Relaxed point defects in InSe (P-3m1)

Each is one defect in a periodic cell, named by the atoms that it adds and removes. Nearby atoms may have rearranged, and its site needn't be the most stable one. Unless it was free, the lattice is the bulk crystal's, which may come from another functional.

In in place of one Se atom (In25Se23, charge +1), relaxed in r2SCAN+rVV10:
48
Lattice="8.0608 0 -8.3609 -4.0304 6.9808 -8.3609 4.0304 6.9808 8.3609" pbc="T T T"
In 4.074 6.852 -14.12
In 4.033 7.037 -11.28
In 6.055 3.511 -11.199
In 0.048 6.94 -11.157
In 5.992 10.525 -11.055
Se 4.049 4.709 -9.975
Se 5.999 8.142 -9.899
Se 2.047 8.156 -9.941
In 8.036 1.931 -7.777
Se -1.907 5.684 -6.883
Se 4.317 2.391 -6.761
Se 2.02 5.862 -6.815
Se 6.037 5.963 -6.806
Se 3.905 9.302 -6.794
Se 8.039 9.351 -6.807
Se 5.977 12.683 -6.84
Se -0.319 9.334 -6.625
In 2.171 3.511 -5.619
In 6.5 3.658 -5.583
In -0.033 6.93 -5.51
In 4.001 7.002 -5.49
In 8.062 7.072 -5.526
In 5.956 10.41 -5.531
In 1.883 10.469 -5.535
In 2.077 3.516 -2.83
In 6.059 3.546 -2.799
In 6.032 10.447 -2.761
In 8.008 6.946 -2.712
In 0.004 6.965 -2.699
In 4.031 6.981 -2.702
In 1.991 10.461 -2.75
Se 1.992 1.183 -1.537
Se 0.02 4.531 -1.458
Se 4.033 4.635 -1.464
Se 2 8.146 -1.45
Se 10.139 8.181 -1.51
Se -0.008 11.645 -1.462
Se 4.026 11.626 -1.499
Se 8.026 4.683 -1.388
Se 6.055 8.161 -1.433
Se 6.038 5.802 1.541
Se 1.979 5.894 1.541
Se 4.158 9.271 1.537
In 4.044 6.956 2.779
In 8.076 7.001 2.769
In 2.094 10.386 2.755
In 1.583 3.649 2.889
In 4.041 6.923 5.542

Se in place of one In atom (In23Se25, charge -4, atomic moments summing to 0.5 μB), loosely relaxed in r2SCAN+rVV10:
48
Lattice="8.0608 0 -8.3609 -4.0304 6.9808 -8.3609 4.0304 6.9808 8.3609" pbc="T T T"
Se 3.573 7.288 -13.042
In 6.07 3.572 -11.216
In 0.146 7.014 -11.169
In 6.228 10.427 -11.239
In 4.005 7.063 -10.646
Se 4.071 4.559 -9.766
Se 6.17 8.185 -9.698
Se 1.892 8.283 -9.623
Se 7.976 2.42 -7.44
Se 5.844 12.672 -7.248
Se -1.989 5.757 -7.064
Se 3.992 2.235 -6.836
Se 1.985 5.792 -6.768
Se 6.001 5.76 -6.81
Se -0.093 9.344 -6.802
Se 8.078 9.289 -6.818
Se 3.975 9.291 -6.71
In 6.227 3.198 -5.742
In -0.219 6.954 -5.671
In 6.086 10.659 -5.718
In 2.034 3.439 -5.564
In 4.02 6.932 -5.558
In 8.042 6.925 -5.624
In 1.902 10.445 -5.5
In 6.136 3.376 -2.97
In 8.112 6.953 -2.857
In -0.023 7.084 -2.891
In 6.156 10.564 -2.931
In 2.092 3.522 -2.794
In 4.071 6.976 -2.802
In 2.043 10.508 -2.724
Se 8.086 4.589 -1.674
Se 2.095 1.185 -1.558
Se 4.141 4.65 -1.579
Se 0.056 4.744 -1.629
Se 6.093 8.199 -1.639
Se 10.078 8.207 -1.568
Se 4.157 11.632 -1.564
Se 2.055 8.135 -1.535
Se 0.118 11.68 -1.349
Se 2.034 5.789 1.556
Se 4.016 9.234 1.64
Se 6.048 5.818 1.692
In 1.63 3.273 2.688
In 1.985 10.629 2.716
In 8.366 6.898 2.782
In 3.986 6.896 2.897
In 4.067 6.961 5.67
